Relaxed point defects in Bi7Ta3O18 (P1)

Each is one defect in a periodic cell, named by the atoms that it adds and removes. Nearby atoms may have rearranged, and its site needn't be the most stable one. Unless it was free, the lattice is the bulk crystal's, which may come from another functional.

Sn in place of one Bi atom (Bi27O72SnTa12, charge -1), loosely relaxed in r2SCAN:
112
Lattice="-6.6452 -7.6147 0.0371 -6.6654 7.6114 0.032 1.1461 3.792 -16.2097" pbc="T T T"
Bi -9.054 1.877 -15.953
Bi -2.388 1.865 -15.955
Bi -2.361 5.678 -15.97
Bi -9.003 5.692 -15.911
O -4.487 -1.646 -15.226
O -7.32 -0.017 -15.187
O -4.475 1.583 -15.205
O -4.502 5.958 -15.241
O -7.338 7.597 -15.197
O -4.487 9.206 -15.224
O -1.269 3.818 -15.077
O -7.925 3.811 -15.048
O -2.42 6 -13.691
O -9.069 1.588 -13.637
O -2.411 1.603 -13.648
O -10.742 3.784 -13.587
O -4.085 3.791 -13.618
O -9.071 5.988 -13.644
Ta -4.441 1.891 -13.159
Ta -4.415 -1.931 -13.13
Bi -7.548 -0.008 -13.134
Ta -11.092 1.89 -13.133
Ta -4.424 5.682 -13.134
Bi -7.517 7.606 -13.099
O -6.329 2.241 -13.009
Bi -7.956 3.795 -12.956
Bi -1.298 3.79 -12.985
O -6.313 5.324 -12.968
O -4.865 7.593 -12.987
O -6.335 9.856 -13.023
O -6.304 -2.285 -12.95
O -4.85 -0.02 -12.937
O -3.756 -2.169 -11.38
O -3.852 2.144 -11.36
O -3.769 5.473 -11.376
O -10.482 2.113 -11.334
O -9.491 -0.001 -9.763
O -2.897 0 -9.82
O -7.998 2.312 -9.684
O -1.383 2.385 -9.722
Bi -6.243 -3.712 -9.633
O -7.981 -2.271 -9.599
Bi -6.242 3.902 -9.628
O -8.034 5.248 -9.604
Sn -6.549 7.593 -9.579
Ta -3.199 -1.88 -9.461
Bi -6.675 -0.036 -9.5
Ta -9.832 1.91 -9.49
Ta -3.168 1.902 -9.535
Ta -3.244 5.733 -9.441
O -5.244 -1.638 -9.141
O -10.318 3.796 -9.066
O -3.649 3.81 -9.096
O -5.222 5.972 -9.085
O -11.84 1.571 -8.958
O -5.222 1.578 -8.995
O -6.352 -3.874 -7.537
O -3.066 -1.577 -7.503
O -9.72 1.594 -7.461
O -3.083 1.601 -7.507
O -6.351 3.742 -7.533
O -6.89 7.718 -7.488
O -9.704 -1.58 -7.446
O -6.915 0.081 -7.426
Bi -12.029 1.776 -6.73
Bi -5.305 1.829 -6.719
Bi -8.68 3.79 -6.678
Bi -2.013 3.807 -6.711
Bi -2.067 -0.015 -6.253
Bi -5.343 -2.033 -6.19
Bi -8.782 -0.006 -6.164
Bi -5.377 5.573 -6.228
O -4.057 3.799 -5.718
O -10.676 3.849 -5.646
O -11.032 -0.072 -5.408
O -4.358 -0.065 -5.44
O -7.755 5.385 -5.367
O -7.767 -2.24 -5.339
O -7.79 2.296 -5.289
O -1.135 2.292 -5.327
O -5.568 -2.269 -3.87
O -5.58 5.343 -3.876
O -7.152 0.007 -3.792
O -7.164 7.622 -3.806
O -5.574 2.206 -3.562
O -5.565 -5.404 -3.541
Ta -7.541 1.889 -3.368
Ta -0.889 1.893 -3.404
Bi -4.023 -3.858 -3.326
Ta -7.566 -1.9 -3.331
Bi -4.446 0.03 -3.26
Bi -4.045 3.762 -3.336
Ta -7.568 5.713 -3.34
O -2.763 -1.521 -3.203
Bi -11.118 0.035 -3.221
O -9.467 1.529 -3.184
O -2.812 1.537 -3.2
O -9.423 -1.514 -3.149
O -7.82 -3.8 -2.875
O -7.828 3.813 -2.882
O -7.021 -1.574 -1.484
O -7.04 6.051 -1.494
O -7.234 -6.038 -1.387
O -7.245 1.575 -1.388
O -4.447 3.845 -1.054
O -4.43 -3.766 -1.03
O -11.205 0.006 -0.574
O -4.547 0.005 -0.604
Bi -6.6 -3.844 -0.389
Bi -6.623 3.767 -0.389
Bi -6.638 -7.597 0.034
Bi -6.644 0.007 0.031

Sn in place of one Bi atom (Bi27O72SnTa12, charge +1), loosely relaxed in r2SCAN:
112
Lattice="-6.6452 -7.6147 0.0371 -6.6654 7.6114 0.032 1.1461 3.792 -16.2097" pbc="T T T"
Bi -2.374 1.883 -16.023
Bi -2.364 5.684 -15.994
Bi -9.029 1.869 -15.931
Bi -8.992 5.671 -15.945
O -4.473 -1.642 -15.238
O -7.329 -0.043 -15.188
O -4.467 1.603 -15.237
O -4.489 5.948 -15.226
O -7.339 7.614 -15.196
O -4.482 9.18 -15.216
O -7.91 3.795 -15.064
O -1.275 3.801 -15.126
O -2.394 1.597 -13.682
O -9.052 5.981 -13.678
O -2.402 5.982 -13.679
O -9.06 1.584 -13.622
O -10.725 3.773 -13.587
O -4.047 3.789 -13.598
Ta -4.426 1.885 -13.192
Ta -4.418 5.68 -13.154
Ta -4.4 -1.938 -13.148
Bi -7.543 -0.038 -13.131
Ta -11.083 1.881 -13.122
Bi -7.566 7.616 -13.134
O -6.288 -2.288 -12.966
O -4.819 -0.024 -12.958
O -6.302 2.243 -13.02
Bi -7.936 3.789 -12.968
Bi -1.297 3.78 -13.024
O -6.29 5.311 -12.97
O -4.84 7.588 -12.955
O -6.321 9.847 -13.028
O -3.711 -2.158 -11.398
O -3.807 2.128 -11.376
O -10.5 2.09 -11.291
O -3.768 5.496 -11.339
O -2.787 0.006 -9.875
O -1.331 2.315 -9.651
Bi -6.239 -3.691 -9.583
O -9.484 0.006 -9.619
Ta -3.17 1.892 -9.559
O -8.015 2.324 -9.645
Bi -6.286 3.843 -9.617
O -7.984 5.314 -9.59
O -7.986 -2.265 -9.534
Ta -3.203 -1.862 -9.483
Bi -6.68 -0.011 -9.493
Ta -9.86 1.924 -9.46
Ta -3.244 5.718 -9.466
Bi -6.713 7.604 -9.433
O -5.221 -1.602 -9.197
O -10.297 3.828 -9.059
O -3.611 3.791 -9.078
O -5.208 1.598 -9.018
O -5.233 6.011 -9.022
O -11.866 1.555 -8.882
O -6.29 -3.769 -7.475
O -3.058 -1.476 -7.545
O -3.092 1.506 -7.526
O -6.329 3.712 -7.513
O -9.751 -1.716 -7.371
O -6.872 0.076 -7.41
O -9.735 1.719 -7.4
O -7.049 7.666 -7.347
Bi -2.041 3.807 -6.751
Bi -5.241 1.861 -6.692
Bi -8.698 3.873 -6.654
Bi -11.916 1.9 -6.567
Bi -5.24 5.637 -6.356
Sn -2.152 -0.004 -6.348
Bi -5.361 -2.003 -6.192
Bi -8.709 0.053 -6.134
O -4.051 3.787 -5.787
O -10.737 3.82 -5.732
O -7.718 -2.283 -5.417
O -11.009 -0.024 -5.435
O -3.937 -0.039 -5.366
O -1.425 1.798 -5.351
O -7.895 2.303 -5.324
O -8.104 5.795 -5.32
O -5.679 5.304 -3.953
O -5.563 -2.221 -3.907
O -7.254 0.011 -3.95
O -5.633 -5.366 -3.757
O -5.615 2.208 -3.668
O -7.124 7.606 -3.594
Ta -7.575 -1.896 -3.382
Ta -7.547 1.891 -3.375
Ta -0.931 1.86 -3.389
Bi -4.049 -3.883 -3.313
O -9.458 -1.539 -3.252
Bi -4.114 3.78 -3.342
Ta -7.605 5.738 -3.32
Bi -11.115 0.029 -3.233
Bi -4.353 0.017 -3.182
O -9.517 1.559 -3.157
O -7.834 -3.811 -3.017
O -7.871 3.813 -2.968
O -2.778 -1.522 -2.86
O -2.814 1.559 -2.9
O -7.061 -1.542 -1.558
O -7.231 1.533 -1.461
O -6.983 5.968 -1.453
O -7.086 -5.996 -1.405
O -4.458 -3.823 -1.089
O -4.462 3.854 -1.086
O -11.18 -0.016 -0.587
O -4.553 0.004 -0.65
Bi -6.6 -3.88 -0.383
Bi -6.614 3.814 -0.384
Bi -13.275 -0.005 0.046
Bi -6.652 -0.001 -0.001

Sn in place of one Bi atom (Bi27O72SnTa12, atomic moments summing to 0.8 μB), loosely relaxed in r2SCAN:
112
Lattice="-6.6452 -7.6147 0.0371 -6.6654 7.6114 0.032 1.1461 3.792 -16.2097" pbc="T T T"
Bi -2.376 1.886 -16.026
Bi -8.986 5.679 -15.952
Bi -2.348 5.683 -15.989
Bi -9.028 1.879 -15.948
O -4.461 -1.644 -15.242
O -7.325 -0.026 -15.198
O -4.447 1.605 -15.23
O -4.471 5.961 -15.232
O -7.333 7.618 -15.213
O -4.461 9.187 -15.22
O -7.902 3.808 -15.072
O -1.263 3.809 -15.119
O -2.381 1.601 -13.676
O -9.038 5.988 -13.681
O -2.384 5.992 -13.692
O -9.041 1.597 -13.632
O -10.711 3.782 -13.592
O -4.031 3.79 -13.602
Ta -4.395 -1.93 -13.165
Ta -4.419 1.89 -13.195
Bi -7.55 7.619 -13.154
Bi -7.531 -0.017 -13.137
Ta -11.076 1.886 -13.14
Ta -4.401 5.686 -13.147
O -6.276 -2.289 -12.973
O -4.825 -0.019 -12.967
O -6.296 2.252 -13.037
Bi -7.936 3.798 -12.978
Bi -1.297 3.79 -13.026
O -6.277 5.313 -12.971
O -4.835 7.593 -12.959
O -6.314 9.855 -13.036
O -3.699 -2.145 -11.413
O -3.82 2.106 -11.37
O -3.733 5.486 -11.37
O -10.489 2.102 -11.321
O -2.805 0 -9.812
O -9.488 0 -9.724
O -1.352 2.32 -9.688
Bi -6.257 -3.713 -9.617
O -8.023 2.314 -9.645
Bi -6.27 3.871 -9.62
O -7.994 5.321 -9.601
O -7.993 -2.272 -9.529
Ta -3.225 -1.887 -9.492
Bi -6.695 -0.016 -9.495
Ta -9.858 1.902 -9.483
Ta -3.186 1.899 -9.546
Ta -3.25 5.726 -9.45
Bi -6.723 7.586 -9.499
O -5.234 -1.614 -9.222
O -10.317 3.811 -9.094
O -3.649 3.799 -9.114
O -5.262 5.986 -9.145
O -5.208 1.57 -9
O -11.888 1.561 -8.946
O -6.312 -3.839 -7.516
O -3.101 -1.56 -7.529
O -3.093 1.56 -7.496
O -6.341 3.724 -7.516
O -9.812 -1.591 -7.424
O -6.9 0.065 -7.417
O -9.777 1.624 -7.445
O -7.035 7.666 -7.422
Bi -5.257 1.853 -6.7
Bi -8.702 3.816 -6.65
Bi -2.009 3.794 -6.706
Bi -11.962 1.851 -6.647
Sn -2.192 -0.087 -6.354
Bi -5.295 5.622 -6.251
Bi -5.359 -2.026 -6.165
Bi -8.763 0 -6.152
O -4.059 3.807 -5.766
O -10.76 3.777 -5.722
O -7.784 -2.24 -5.353
O -11.003 -0.054 -5.379
O -4.149 -0.1 -5.416
O -7.916 2.296 -5.268
O -1.23 2.31 -5.278
O -8.027 5.474 -5.289
O -5.572 -2.257 -3.891
O -7.215 0.012 -3.865
O -5.639 5.33 -3.941
O -0.538 0.015 -3.761
O -5.578 -5.412 -3.598
O -5.601 2.208 -3.641
Ta -7.547 1.887 -3.355
Ta -0.913 1.891 -3.404
Bi -4.028 -3.887 -3.318
Ta -7.577 -1.896 -3.328
Bi -4.073 3.764 -3.346
Ta -7.612 5.73 -3.328
Bi -11.127 0.036 -3.185
Bi -4.383 0.028 -3.213
O -9.442 -1.529 -3.136
O -9.493 1.542 -3.081
O -2.823 1.573 -3.028
O -7.797 -3.787 -2.851
O -2.775 -1.517 -2.911
O -7.826 3.815 -2.875
O -7.008 -1.528 -1.515
O -6.944 6.013 -1.489
O -7.162 -6.006 -1.37
O -7.196 1.563 -1.416
O -4.445 -3.794 -1.089
O -4.448 3.847 -1.09
O -11.181 0.005 -0.574
O -4.536 0.014 -0.648
Bi -6.608 -3.871 -0.414
Bi -6.604 3.801 -0.405
Bi -6.623 0.018 0.03
Bi -13.286 0 0.052

Sn in place of one Bi atom (Bi27O72SnTa12, charge +1), loosely relaxed in HSE06:
112
Lattice="-6.6452 -7.6147 0.0371 -6.6654 7.6114 0.032 1.1461 3.792 -16.2097" pbc="T T T"
Bi -2.39 1.889 -16.001
Bi -2.379 5.671 -15.978
Bi -9.045 1.873 -15.918
Bi -9.007 5.658 -15.928
O -4.466 -1.653 -15.237
O -7.333 -0.05 -15.199
O -4.456 1.609 -15.235
O -4.481 5.939 -15.225
O -7.345 7.61 -15.204
O -4.476 9.186 -15.215
O -7.92 3.792 -15.066
O -1.291 3.798 -15.12
O -2.391 1.59 -13.689
O -9.052 5.98 -13.679
O -2.399 5.982 -13.683
O -9.057 1.576 -13.629
O -4.039 3.787 -13.561
O -10.717 3.77 -13.548
Bi -7.542 -0.04 -13.157
Ta -4.415 1.882 -13.19
Bi -7.567 7.612 -13.16
Ta -4.388 -1.938 -13.14
Ta -11.071 1.877 -13.12
Ta -4.404 5.678 -13.147
O -6.274 -2.288 -12.972
O -4.804 -0.026 -12.983
O -6.288 2.238 -13.029
Bi -7.895 3.785 -12.985
Bi -1.259 3.78 -13.035
O -6.275 5.313 -12.973
O -4.823 7.584 -12.977
O -6.307 9.84 -13.03
O -3.721 -2.123 -11.387
O -3.807 2.093 -11.373
O -10.501 2.05 -11.288
O -3.763 5.526 -11.334
O -2.801 0.007 -9.839
O -1.344 2.323 -9.65
Bi -6.275 -3.671 -9.566
O -9.498 0.006 -9.586
Ta -3.174 1.897 -9.558
O -8.034 2.327 -9.637
Bi -6.323 3.862 -9.593
O -7.997 5.326 -9.576
O -7.998 -2.252 -9.516
Ta -3.218 -1.861 -9.468
Bi -6.676 -0.008 -9.481
Ta -9.87 1.922 -9.461
Ta -3.26 5.721 -9.456
Bi -6.712 7.604 -9.418
O -5.234 -1.603 -9.189
O -10.307 3.826 -9.082
O -3.614 3.796 -9.101
O -5.206 1.594 -9.003
O -5.244 6.011 -9.029
O -11.869 1.547 -8.871
O -6.293 -3.779 -7.471
O -3.059 -1.479 -7.539
O -3.092 1.518 -7.523
O -6.324 3.705 -7.501
O -9.763 -1.712 -7.365
O -6.878 0.098 -7.412
O -9.75 1.724 -7.395
O -7.061 7.676 -7.35
Bi -5.233 1.862 -6.722
Bi -2.049 3.809 -6.724
Bi -11.905 1.897 -6.594
Bi -8.702 3.878 -6.629
Sn -2.152 -0.003 -6.354
Bi -5.23 5.627 -6.328
Bi -5.366 -2.021 -6.169
Bi -8.714 0.055 -6.16
O -4.045 3.799 -5.779
O -10.738 3.825 -5.728
O -7.716 -2.278 -5.422
O -11.008 -0.032 -5.437
O -3.926 -0.042 -5.374
O -1.419 1.802 -5.349
O -7.909 2.301 -5.327
O -8.088 5.798 -5.329
O -5.673 5.301 -3.974
O -5.568 -2.226 -3.914
O -7.263 0.012 -3.944
O -5.625 -5.375 -3.742
O -5.618 2.213 -3.671
O -7.122 7.607 -3.581
Ta -7.578 -1.895 -3.387
Ta -7.545 1.893 -3.389
Ta -0.922 1.859 -3.394
Bi -4.069 -3.89 -3.298
O -9.452 -1.536 -3.27
Bi -4.133 3.775 -3.332
Ta -7.6 5.738 -3.326
Bi -11.089 0.037 -3.249
Bi -4.315 0.021 -3.21
O -9.514 1.564 -3.165
O -7.823 -3.812 -3.043
O -7.858 3.815 -2.99
O -2.769 -1.519 -2.889
O -2.804 1.565 -2.918
O -7.069 -1.544 -1.571
O -7.228 1.541 -1.476
O -6.983 5.961 -1.461
O -7.089 -5.989 -1.405
O -4.465 -3.824 -1.083
O -4.477 3.856 -1.085
O -11.191 -0.02 -0.571
O -4.557 0 -0.644
Bi -6.585 -3.891 -0.368
Bi -6.602 3.813 -0.369
Bi -13.28 -0.007 0.012
Bi -6.648 0.002 -0.045

Sn in place of one Bi atom (Bi27O72SnTa12, atomic moments summing to 0.9 μB), relaxed in HSE06:
112
Lattice="-6.6452 -7.6147 0.0371 -6.6654 7.6114 0.032 1.1461 3.792 -16.2097" pbc="T T T"
Bi -2.393 1.887 -16.005
Bi -2.36 5.675 -15.977
Bi -9.042 1.882 -15.936
Bi -9 5.665 -15.938
O -4.454 -1.65 -15.244
O -7.33 -0.03 -15.209
O -4.438 1.611 -15.227
O -4.461 5.955 -15.232
O -7.337 7.611 -15.219
O -4.455 9.192 -15.221
O -7.918 3.802 -15.07
O -1.28 3.805 -15.117
O -2.379 1.592 -13.68
O -9.039 5.987 -13.684
O -2.383 5.99 -13.697
O -9.04 1.586 -13.64
O -10.703 3.778 -13.556
O -4.024 3.788 -13.566
Ta -4.386 -1.932 -13.163
Bi -7.531 -0.021 -13.166
Ta -4.407 1.887 -13.193
Bi -7.548 7.615 -13.177
Ta -11.065 1.883 -13.139
Ta -4.388 5.684 -13.142
O -6.266 -2.289 -12.982
O -4.808 -0.022 -12.996
O -6.282 2.246 -13.045
Bi -7.893 3.795 -12.99
Bi -1.256 3.784 -13.038
O -6.264 5.314 -12.976
O -4.817 7.59 -12.986
O -6.3 9.848 -13.046
O -3.709 -2.109 -11.408
O -3.821 2.07 -11.369
O -3.735 5.519 -11.367
O -10.49 2.063 -11.319
O -2.823 0 -9.779
O -9.499 -0.001 -9.69
O -1.369 2.324 -9.687
Bi -6.294 -3.696 -9.597
O -8.038 2.317 -9.642
Bi -6.31 3.894 -9.597
O -8.011 5.332 -9.593
O -8.006 -2.263 -9.518
Ta -3.243 -1.889 -9.488
Bi -6.691 -0.018 -9.49
Ta -9.863 1.902 -9.484
Ta -3.192 1.902 -9.546
Bi -6.722 7.587 -9.488
Ta -3.265 5.727 -9.445
O -5.248 -1.615 -9.216
O -10.325 3.809 -9.12
O -3.655 3.802 -9.138
O -5.271 5.986 -9.148
O -5.212 1.567 -8.993
O -11.887 1.553 -8.934
O -6.313 -3.852 -7.511
O -3.114 -1.573 -7.53
O -3.105 1.57 -7.495
O -6.332 3.715 -7.511
O -9.818 -1.592 -7.423
O -6.905 0.087 -7.427
O -9.786 1.631 -7.441
O -7.036 7.676 -7.426
Bi -11.954 1.853 -6.672
Bi -5.255 1.854 -6.73
Bi -2.007 3.793 -6.674
Bi -8.7 3.819 -6.621
Sn -2.207 -0.095 -6.391
Bi -8.768 -0.003 -6.176
Bi -5.291 5.612 -6.221
Bi -5.36 -2.039 -6.136
O -4.053 3.824 -5.753
O -10.756 3.785 -5.712
O -7.778 -2.233 -5.357
O -11 -0.064 -5.384
O -4.143 -0.112 -5.422
O -7.916 2.297 -5.267
O -1.223 2.324 -5.267
O -8.009 5.474 -5.302
O -5.569 -2.261 -3.892
O -5.631 5.329 -3.95
O -7.217 0.017 -3.844
O -0.532 0.02 -3.756
O -5.569 -5.414 -3.582
O -5.598 2.215 -3.636
Ta -7.541 1.892 -3.361
Ta -0.902 1.895 -3.406
Bi -4.041 -3.891 -3.299
Ta -7.576 -1.892 -3.33
Bi -4.091 3.762 -3.33
Ta -7.607 5.731 -3.337
O -9.434 -1.526 -3.155
Bi -11.096 0.044 -3.206
Bi -4.361 0.034 -3.233
O -9.488 1.549 -3.088
O -2.812 1.574 -3.042
O -7.779 -3.783 -2.862
O -2.767 -1.504 -2.945
O -7.812 3.818 -2.893
O -7.024 -1.528 -1.514
O -6.955 6.014 -1.492
O -7.161 -5.997 -1.367
O -7.199 1.572 -1.417
O -4.453 -3.792 -1.079
O -4.462 3.848 -1.083
O -11.189 -0.001 -0.559
O -4.542 0.006 -0.632
Bi -6.598 -3.879 -0.406
Bi -6.595 3.796 -0.398
Bi -13.285 0.001 0.023
Bi -6.628 0.019 -0.003

Sn in place of one Bi atom (Bi27O72SnTa12, charge -1), relaxed in HSE06:
112
Lattice="-6.6452 -7.6147 0.0371 -6.6654 7.6114 0.032 1.1461 3.792 -16.2097" pbc="T T T"
Bi -2.425 1.873 -15.977
Bi -2.378 5.664 -15.965
Bi -9.075 1.88 -15.937
Bi -9.041 5.665 -15.924
O -4.485 -1.662 -15.232
O -7.34 -0.023 -15.202
O -4.469 1.599 -15.209
O -4.486 5.948 -15.231
O -7.356 7.593 -15.203
O -4.481 9.198 -15.212
O -7.95 3.805 -15.055
O -1.291 3.813 -15.09
O -2.408 1.584 -13.67
O -9.071 5.994 -13.67
O -2.409 5.996 -13.71
O -9.063 1.58 -13.642
O -4.066 3.782 -13.577
O -10.727 3.779 -13.547
Bi -7.553 -0.016 -13.158
Ta -4.433 1.884 -13.17
Bi -7.565 7.604 -13.16
Ta -4.404 -1.936 -13.129
Ta -11.09 1.883 -13.138
Ta -4.415 5.68 -13.144
O -6.291 -2.294 -12.961
O -4.843 -0.025 -12.983
O -6.316 2.238 -13.028
Bi -7.923 3.785 -12.975
Bi -1.274 3.791 -13.01
O -6.298 5.316 -12.965
O -4.858 7.589 -12.985
O -6.326 9.852 -13.025
O -3.744 -2.113 -11.385
O -3.848 2.074 -11.364
O -3.735 5.511 -11.4
O -10.485 2.069 -11.336
O -9.467 0.005 -9.755
O -2.829 0.004 -9.768
O -8.009 2.328 -9.689
O -1.36 2.321 -9.747
Bi -6.277 -3.699 -9.638
O -7.982 -2.271 -9.641
Bi -6.283 3.92 -9.617
O -7.994 5.356 -9.613
Bi -6.675 -0.018 -9.527
Ta -9.829 1.905 -9.502
Ta -3.177 1.911 -9.531
Ta -3.229 5.736 -9.462
Bi -6.679 7.585 -9.542
Ta -3.227 -1.88 -9.433
O -5.246 -1.62 -9.191
O -3.633 3.818 -9.159
O -5.234 6 -9.196
O -10.292 3.804 -9.123
O -11.855 1.557 -8.993
O -5.216 1.562 -9.018
O -6.37 -3.902 -7.564
O -9.695 -1.574 -7.489
O -3.107 -1.606 -7.511
O -6.929 0.102 -7.464
O -9.756 1.595 -7.48
O -3.122 1.637 -7.519
O -6.354 3.758 -7.542
O -6.93 7.735 -7.488
Bi -5.303 1.81 -6.75
Bi -12.029 1.78 -6.745
Bi -2.01 3.816 -6.651
Bi -8.679 3.783 -6.616
Sn -2.17 -0.018 -6.307
Bi -8.797 -0.017 -6.204
Bi -5.357 -2.052 -6.136
Bi -5.422 5.542 -6.104
O -4.051 3.824 -5.673
O -10.681 3.825 -5.626
O -4.501 -0.065 -5.468
O -11.035 -0.06 -5.398
O -7.766 -2.207 -5.338
O -7.815 2.269 -5.272
O -1.031 2.417 -5.27
O -7.669 5.248 -5.291
O -5.565 -2.274 -3.87
O -7.152 0.013 -3.751
O -5.538 5.367 -3.83
O -7.106 7.623 -3.693
O -5.56 2.214 -3.552
O -5.536 -5.409 -3.478
Ta -7.53 1.894 -3.354
Ta -0.867 1.897 -3.413
Bi -4.023 -3.871 -3.304
Ta -7.56 -1.895 -3.311
Bi -4.422 0.064 -3.307
Bi -4.032 3.756 -3.303
Ta -7.575 5.724 -3.327
O -2.746 -1.511 -3.209
Bi -11.094 0.05 -3.223
O -2.787 1.558 -3.227
O -9.406 -1.516 -3.148
O -9.452 1.558 -3.145
O -7.785 -3.79 -2.84
O -7.787 3.813 -2.849
O -7.03 -1.564 -1.473
O -7.062 6.01 -1.453
O -7.253 -6.01 -1.353
O -7.226 1.577 -1.383
O -4.451 -3.768 -1.028
O -4.471 3.848 -1.045
O -11.229 -0.005 -0.564
O -4.563 -0.002 -0.608
Bi -6.614 -3.869 -0.397
Bi -6.621 3.773 -0.4
Bi -6.645 0.014 0.012
Bi -0.013 0.016 -0.03
